Relaxed surfaces of PbO (Pbcm)

Miller indices refer to the conventional cell with roughly a = 5.9 Å, b = 5.5 Å, c = 4.8 Å. A slab's termination, or an adsorbate's site, needn't be the most stable one. Unless it was free, the lattice is the bulk crystal's, which may come from another functional.

A (100) slab (16 O and 16 Pb atoms), relaxed in r2SCAN+rVV10 with the first 12 atoms held:
32
Lattice="4.7864 0 0 0 5.508 0 0 0 34.934" pbc="T T F"
O 3.59 3.238 13.68
O 1.197 5.024 13.68
O 3.59 0.484 15.327
O 1.197 2.27 15.327
Pb 1.197 0.051 15.872
Pb 3.59 2.703 15.872
Pb 1.197 2.805 19.062
Pb 3.59 5.457 19.062
O 3.59 3.238 19.607
O 1.197 5.024 19.607
O 3.59 0.484 21.254
O 1.197 2.27 21.254
Pb 1.197 2.827 7.244
Pb 3.59 5.435 7.244
O 3.59 3.251 7.803
O 1.197 5.011 7.803
O 3.59 0.499 9.386
O 1.197 2.255 9.386
Pb 1.197 0.071 9.948
Pb 3.59 2.683 9.948
Pb 1.197 2.82 13.158
Pb 3.59 5.442 13.158
Pb 1.197 0.066 21.776
Pb 3.59 2.688 21.776
Pb 1.197 2.825 24.986
Pb 3.59 5.437 24.986
O 3.59 3.253 25.548
O 1.197 5.009 25.548
O 3.59 0.497 27.131
O 1.197 2.257 27.131
Pb 1.197 0.073 27.69
Pb 3.59 2.681 27.69
